Relaxed surfaces of La12Ni8O27 (Cm)

Miller indices refer to the conventional cell with roughly a = 11.0 Å, b = 10.9 Å, c = 10.5 Å, beta = 105.2°. A slab's termination, or an adsorbate's site, needn't be the most stable one. Unless it was free, the lattice is the bulk crystal's, which may come from another functional.

A (001) slab (La12Ni8O27), relaxed in r2SCAN+U with the first 11 atoms held:
47
Lattice="7.8373 0 0 -0.1369 7.8361 0 0 0 23.91" pbc="T T F"
O 3.867 1.969 9.029
O 5.8 3.935 9.029
La 7.828 0.009 10.716
La 4.098 0.089 10.706
O 6.14 1.668 10.7
O 1.471 2.046 10.705
La 7.683 3.737 10.706
La 3.95 3.82 10.701
O 5.681 6.329 10.705
O 3.867 1.973 12.386
O 5.795 3.936 12.386
O 5.617 2.373 6.612
O 2.355 1.937 6.672
O 5.981 5.547 6.656
O 1.677 6.243 6.657
La 7.503 7.555 7.021
La 3.612 0.074 7.088
La 3.87 3.755 7.129
La 7.499 3.828 7.092
O 7.786 1.677 8.309
O 5.461 7.777 8.319
Ni 5.831 1.889 8.685
O 1.551 3.973 8.704
Ni 1.79 5.842 8.652
Ni 1.862 1.92 8.752
O 3.642 5.563 8.839
Ni 5.68 5.875 8.76
O -0.084 6.063 8.885
O 2.032 7.687 9.055
O 0.05 5.671 12.358
O 1.638 7.817 12.535
O 2.203 4.1 12.573
Ni 5.913 1.974 12.722
Ni 1.925 2.058 12.651
Ni 5.813 5.942 12.66
O 3.755 6.219 12.714
Ni 1.89 5.946 12.764
O 6.165 0.023 13.095
O 0.019 2.241 13.088
La 4.004 0.276 14.32
La 4.016 3.903 14.278
La 7.691 4.225 14.325
La 0.277 0.208 14.398
O 5.808 5.451 14.74
O 2.255 1.762 14.759
O 5.429 2.177 14.798
O 1.482 6.055 14.757

A (001) slab (La12Ni8O27), relaxed in r2SCAN+U with the first 20 atoms held:
47
Lattice="7.8373 0 0 -0.1369 7.8361 0 0 0 23.91" pbc="T T F"
O 5.429 2.177 6.612
O 2.255 1.762 6.652
O 5.808 5.451 6.67
O 1.482 6.055 6.653
La 0.277 0.208 7.012
La 4.004 0.276 7.09
La 4.016 3.903 7.132
La 7.691 4.225 7.085
O 6.165 0.023 8.315
O 0.019 2.241 8.322
Ni 1.89 5.946 8.646
Ni 5.913 1.974 8.688
Ni 5.813 5.942 8.75
O 3.755 6.219 8.696
Ni 1.925 2.058 8.759
O 2.203 4.1 8.838
O 1.638 7.817 8.875
O 3.867 1.973 9.024
O 5.795 3.936 9.024
O 0.05 5.671 9.052
La 7.831 0.031 10.707
O 6.124 1.661 10.715
O 1.449 2.049 10.719
La 7.722 3.758 10.68
La 4.031 3.885 10.689
O 5.617 6.302 10.712
La 4.099 0.139 10.75
O 3.826 2.242 12.401
O 6.044 3.907 12.431
O 2.144 7.721 12.401
O -0.071 6.203 12.526
O 3.648 5.471 12.612
Ni 5.813 1.899 12.74
Ni 1.846 1.954 12.679
Ni 5.69 5.872 12.664
O 1.444 4.008 12.757
Ni 1.795 5.869 12.792
O 7.774 1.59 13.107
O 5.327 7.792 13.06
La 3.836 3.762 14.328
La 3.596 0.09 14.418
La 7.486 3.788 14.355
La 7.461 7.552 14.437
O 2.31 1.953 14.772
O 5.58 2.327 14.826
O 5.976 5.576 14.759
O 1.672 6.271 14.786

A (001) slab with H added as an adsorbate (HLa12Ni8O27, net moment 1 μB), relaxed in r2SCAN+U with the first 20 atoms held:
48
Lattice="7.8373 0 0 -0.1369 7.8361 0 0 0 23.91" pbc="T T F"
O 5.429 2.177 6.612
O 2.255 1.762 6.652
O 5.808 5.451 6.67
O 1.482 6.055 6.653
La 0.277 0.208 7.012
La 4.004 0.276 7.09
La 4.016 3.903 7.132
La 7.691 4.225 7.085
O 6.165 0.023 8.315
O 0.019 2.241 8.322
Ni 1.89 5.946 8.646
Ni 5.913 1.974 8.688
Ni 5.813 5.942 8.75
O 3.755 6.219 8.696
Ni 1.925 2.058 8.759
O 2.203 4.1 8.838
O 1.638 7.817 8.875
O 3.867 1.973 9.024
O 5.795 3.936 9.024
O 0.05 5.671 9.052
La 7.815 0.04 10.705
O 6.115 1.667 10.72
O 1.463 2.022 10.711
La 7.733 3.739 10.657
La 4.028 3.904 10.686
O 5.637 6.335 10.701
La 4.08 0.147 10.776
O 3.851 2.312 12.462
O 6.108 3.915 12.468
O 2.256 7.83 12.549
O 3.701 5.414 12.573
Ni 5.71 5.887 12.649
O -0.086 6.363 12.637
Ni 5.828 1.924 12.728
Ni 1.85 2.034 12.678
O 1.333 4.03 12.68
Ni 1.812 5.918 12.731
O 7.779 1.599 13.125
O 5.295 7.813 13.066
La 7.591 3.76 14.324
La 3.982 3.906 14.322
La 3.622 0.417 14.447
La 7.253 7.634 14.456
O 2.295 2.237 14.841
O 5.571 2.192 14.848
O 5.983 5.538 14.819
O 1.746 6.321 15.181
H 1.812 6.019 16.095

A (001) slab with H added as an adsorbate (HLa12Ni8O27, net moment 1 μB), relaxed in r2SCAN+U with the first 20 atoms held:
48
Lattice="7.8373 0 0 -0.1369 7.8361 0 0 0 23.91" pbc="T T F"
O 5.617 2.373 6.612
O 2.355 1.937 6.671
O 5.981 5.547 6.655
O 1.677 6.243 6.657
La 7.503 7.555 7.021
La 3.612 0.074 7.087
La 3.87 3.755 7.129
La 7.499 3.828 7.092
O 7.786 1.677 8.309
O 5.461 7.777 8.319
Ni 5.831 1.889 8.685
O 1.551 3.973 8.704
Ni 1.79 5.842 8.651
Ni 1.862 1.92 8.752
O 3.642 5.563 8.839
Ni 5.68 5.875 8.76
O -0.084 6.063 8.885
O 3.867 1.969 9.029
O 5.8 3.935 9.029
O 2.032 7.687 9.055
La 4.087 0.038 10.658
La 7.815 0 10.736
O 6.15 1.689 10.718
O 1.442 2.058 10.708
La 3.891 3.761 10.683
O 5.68 6.349 10.716
La 7.66 3.754 10.761
O 7.725 5.514 12.441
O 3.902 1.642 12.49
O 5.399 3.952 12.523
O 2.308 4.056 12.453
O 1.479 0.051 12.686
Ni 5.868 2.008 12.668
Ni 1.907 2.067 12.669
Ni 5.719 5.982 12.697
O 3.706 6.393 12.692
Ni 1.778 5.953 12.831
O 7.771 2.459 13.131
O 6.21 0.104 13.193
La 3.937 0.166 14.306
La 3.697 4.124 14.299
La 7.539 4.358 14.441
La 0.206 0.464 14.493
O 2.258 1.851 14.817
O 5.584 5.536 14.836
O 1.724 5.769 14.839
O 5.792 2.132 15.258
H 5.541 2.314 16.172

A (001) slab with H added as an adsorbate (HLa12Ni8O27, net moment 1 μB), relaxed in r2SCAN+U with the first 20 atoms held:
48
Lattice="7.8373 0 0 -0.1369 7.8361 0 0 0 23.91" pbc="T T F"
O 5.617 2.373 6.612
O 2.355 1.937 6.671
O 5.981 5.547 6.655
O 1.677 6.243 6.657
La 7.503 7.555 7.021
La 3.612 0.074 7.087
La 3.87 3.755 7.129
La 7.499 3.828 7.092
O 7.786 1.677 8.309
O 5.461 7.777 8.319
Ni 5.831 1.889 8.685
O 1.551 3.973 8.704
Ni 1.79 5.842 8.651
Ni 1.862 1.92 8.752
O 3.642 5.563 8.839
Ni 5.68 5.875 8.76
O -0.084 6.063 8.885
O 3.867 1.969 9.029
O 5.8 3.935 9.029
O 2.032 7.687 9.055
La 7.816 0.016 10.73
La 4.038 0.061 10.692
O 6.153 1.723 10.748
O 1.501 2.073 10.695
La 3.93 3.733 10.719
La 7.685 3.73 10.725
O 5.639 6.366 10.682
O -0.076 5.47 12.391
O 3.939 1.686 12.476
O 1.549 0.012 12.562
Ni 1.948 2.032 12.648
O 2.369 4.043 12.552
O 5.478 4.012 12.606
Ni 5.749 5.996 12.574
Ni 5.919 1.985 12.781
O 3.782 6.414 12.823
Ni 1.847 5.931 12.894
O 0.018 2.415 13.072
O 6.312 0.005 13.187
La 7.558 4.239 14.34
La 4.135 0.226 14.396
La 3.823 3.777 14.36
La 0.36 0.302 14.475
O 2.303 1.834 14.803
O 5.506 2.218 14.865
O 1.285 5.983 14.861
O 5.462 5.627 15.328
H 5.602 5.629 16.281

A (001) slab with H added as an adsorbate (HLa12Ni8O27, net moment 1 μB), relaxed in r2SCAN+U with the first 20 atoms held:
48
Lattice="7.8373 0 0 -0.1369 7.8361 0 0 0 23.91" pbc="T T F"
O 5.617 2.373 6.612
O 2.355 1.937 6.671
O 5.981 5.547 6.655
O 1.677 6.243 6.657
La 7.503 7.555 7.021
La 3.612 0.074 7.087
La 3.87 3.755 7.129
La 7.499 3.828 7.092
O 7.786 1.677 8.309
O 5.461 7.777 8.319
Ni 5.831 1.889 8.685
O 1.551 3.973 8.704
Ni 1.79 5.842 8.651
Ni 1.862 1.92 8.752
O 3.642 5.563 8.839
Ni 5.68 5.875 8.76
O -0.084 6.063 8.885
O 3.867 1.969 9.029
O 5.8 3.935 9.029
O 2.032 7.687 9.055
La 4.11 0.041 10.678
O 6.143 1.677 10.733
O 1.467 2.106 10.686
La 3.865 3.754 10.688
La 7.605 3.756 10.741
O 5.698 6.335 10.695
La 7.687 7.834 10.74
O 5.494 3.93 12.427
O -0.024 5.484 12.409
O 3.885 1.631 12.548
Ni 1.913 2.043 12.582
Ni 5.785 5.927 12.648
O 1.541 0.046 12.662
O 2.406 3.996 12.667
O 3.765 6.37 12.694
Ni 5.917 1.974 12.768
Ni 1.869 5.919 12.895
O 6.275 0.021 13.067
O 0.031 2.386 13.137
La 4.182 0.108 14.331
La 4.044 3.901 14.318
La 7.662 4.265 14.42
La 0.214 0.166 14.463
O 5.731 5.591 14.792
O 5.485 2.136 14.866
O 1.42 6.018 14.883
O 2.194 1.793 15.244
H 2.327 1.87 16.196

A (001) slab with H added as an adsorbate (HLa12Ni8O27, net moment 1 μB), relaxed in r2SCAN+U with the first 20 atoms held:
48
Lattice="7.8373 0 0 -0.1369 7.8361 0 0 0 23.91" pbc="T T F"
O 5.617 2.373 6.612
O 2.355 1.937 6.671
O 5.981 5.547 6.655
O 1.677 6.243 6.657
La 7.503 7.555 7.021
La 3.612 0.074 7.087
La 3.87 3.755 7.129
La 7.499 3.828 7.092
O 7.786 1.677 8.309
O 5.461 7.777 8.319
Ni 5.831 1.889 8.685
O 1.551 3.973 8.704
Ni 1.79 5.842 8.651
Ni 1.862 1.92 8.752
O 3.642 5.563 8.839
Ni 5.68 5.875 8.76
O -0.084 6.063 8.885
O 3.867 1.969 9.029
O 5.8 3.935 9.029
O 2.032 7.687 9.055
La 4.079 0.038 10.674
O 6.155 1.675 10.712
O 1.481 2.095 10.707
La 3.875 3.749 10.682
O 5.679 6.356 10.718
La 7.685 7.829 10.724
La 7.652 3.748 10.758
O -0.088 5.501 12.421
O 3.934 1.644 12.515
O 5.433 3.927 12.5
O 2.343 4.043 12.536
O 1.522 0.04 12.599
Ni 5.915 1.97 12.664
Ni 1.921 2.052 12.675
Ni 5.741 5.969 12.693
O 3.73 6.374 12.713
Ni 1.806 5.944 12.842
O -0.04 2.441 13.134
O 6.242 0.078 13.214
La 3.977 0.139 14.329
La 3.824 4.005 14.286
La 7.581 4.341 14.433
La 0.303 0.338 14.483
O 2.29 1.799 14.819
O 5.615 5.497 14.829
O 1.539 6.008 14.849
O 5.675 2.201 15.252
H 5.482 2.32 16.191

A (001) slab with H added as an adsorbate (HLa12Ni8O27, net moment 1 μB), relaxed in r2SCAN+U with the first 20 atoms held:
48
Lattice="7.8373 0 0 -0.1369 7.8361 0 0 0 23.91" pbc="T T F"
O 5.429 2.177 6.612
O 2.255 1.762 6.652
O 5.808 5.451 6.67
O 1.482 6.055 6.653
La 0.277 0.208 7.012
La 4.004 0.276 7.09
La 4.016 3.903 7.132
La 7.691 4.225 7.085
O 6.165 0.023 8.315
O 0.019 2.241 8.322
Ni 1.89 5.946 8.646
Ni 5.913 1.974 8.688
Ni 5.813 5.942 8.75
O 3.755 6.219 8.696
Ni 1.925 2.058 8.759
O 2.203 4.1 8.838
O 1.638 7.817 8.875
O 3.867 1.973 9.024
O 5.795 3.936 9.024
O 0.05 5.671 9.052
La 7.732 3.749 10.648
La 0.008 0.022 10.732
O 6.12 1.657 10.721
O 1.456 2.046 10.715
La 4 3.889 10.687
O 5.677 6.363 10.709
La 4.087 0.119 10.76
O 2.325 0.033 12.442
O 3.693 5.473 12.442
O 3.848 2.383 12.525
O 6.136 3.917 12.485
Ni 5.798 1.949 12.668
Ni 1.823 2.029 12.692
O 1.384 4.042 12.655
Ni 5.671 5.899 12.666
O 7.679 6.371 12.71
Ni 1.792 5.974 12.824
O 5.374 0.034 13.13
O 7.704 1.656 13.208
La 7.638 3.937 14.288
La 3.654 4.098 14.304
La 3.471 0.251 14.45
La 7.196 7.655 14.501
O 2.254 2.185 14.826
O 5.886 5.54 14.821
O 2.009 5.988 14.838
O 5.623 1.896 15.3
H 5.462 2.13 16.222

A (001) slab with H added as an adsorbate (HLa12Ni8O27, net moment 1 μB), relaxed in r2SCAN+U with the first 20 atoms held:
48
Lattice="7.8373 0 0 -0.1369 7.8361 0 0 0 23.91" pbc="T T F"
O 5.617 2.373 6.612
O 2.355 1.937 6.671
O 5.981 5.547 6.655
O 1.677 6.243 6.657
La 7.503 7.555 7.021
La 3.612 0.074 7.087
La 3.87 3.755 7.129
La 7.499 3.828 7.092
O 7.786 1.677 8.309
O 5.461 7.777 8.319
Ni 5.831 1.889 8.685
O 1.551 3.973 8.704
Ni 1.79 5.842 8.651
Ni 1.862 1.92 8.752
O 3.642 5.563 8.839
Ni 5.68 5.875 8.76
O -0.084 6.063 8.885
O 3.867 1.969 9.029
O 5.8 3.935 9.029
O 2.032 7.687 9.055
La 4.096 0.043 10.664
La 7.8 0.016 10.737
O 6.142 1.69 10.722
O 1.463 2.073 10.707
La 3.884 3.738 10.668
O 5.694 6.35 10.713
La 7.632 3.752 10.773
O 5.455 3.967 12.446
O 3.888 1.689 12.463
O 2.328 4.096 12.536
O -0.088 5.471 12.521
Ni 5.879 2 12.73
Ni 1.91 2.051 12.656
Ni 1.824 5.936 12.653
Ni 5.704 5.974 12.684
O 3.703 6.45 12.727
O 1.349 7.815 12.698
O 6.24 0.056 13.134
O -0.02 2.439 13.062
La 4.04 0.234 14.33
La 3.892 3.84 14.306
La 7.397 4.262 14.445
La 0.17 0.497 14.489
O 2.261 1.844 14.805
O 5.597 2.259 14.841
O 5.543 5.512 14.838
O 1.305 6.111 15.322
H 1.495 6.089 16.266

A (001) slab with H added as an adsorbate (HLa12Ni8O27, net moment 1 μB), relaxed in r2SCAN+U with the first 20 atoms held:
48
Lattice="7.8373 0 0 -0.1369 7.8361 0 0 0 23.91" pbc="T T F"
O 5.617 2.373 6.612
O 2.355 1.937 6.671
O 5.981 5.547 6.655
O 1.677 6.243 6.657
La 7.503 7.555 7.021
La 3.612 0.074 7.087
La 3.87 3.755 7.129
La 7.499 3.828 7.092
O 7.786 1.677 8.309
O 5.461 7.777 8.319
Ni 5.831 1.889 8.685
O 1.551 3.973 8.704
Ni 1.79 5.842 8.651
Ni 1.862 1.92 8.752
O 3.642 5.563 8.839
Ni 5.68 5.875 8.76
O -0.084 6.063 8.885
O 3.867 1.969 9.029
O 5.8 3.935 9.029
O 2.032 7.687 9.055
La 4.088 0.039 10.663
La 7.824 0.003 10.728
O 6.154 1.673 10.716
O 1.463 2.07 10.711
La 3.863 3.761 10.667
O 5.69 6.349 10.721
La 7.638 3.753 10.767
O 3.87 1.717 12.439
O 5.495 3.975 12.414
O 2.295 4.116 12.536
O -0.003 5.516 12.513
Ni 1.836 5.931 12.594
Ni 5.869 1.997 12.717
Ni 1.899 2.052 12.658
Ni 5.704 5.967 12.679
O 3.642 6.373 12.739
O 1.404 7.767 12.689
O 6.187 0.043 13.127
O -0.027 2.388 13.061
La 3.991 0.267 14.317
La 3.896 3.888 14.287
La 7.45 4.234 14.431
La 0.167 0.394 14.455
O 2.23 1.83 14.78
O 5.538 2.265 14.814
O 5.599 5.5 14.791
O 1.219 6.088 15.464
H 1.317 6.081 16.423
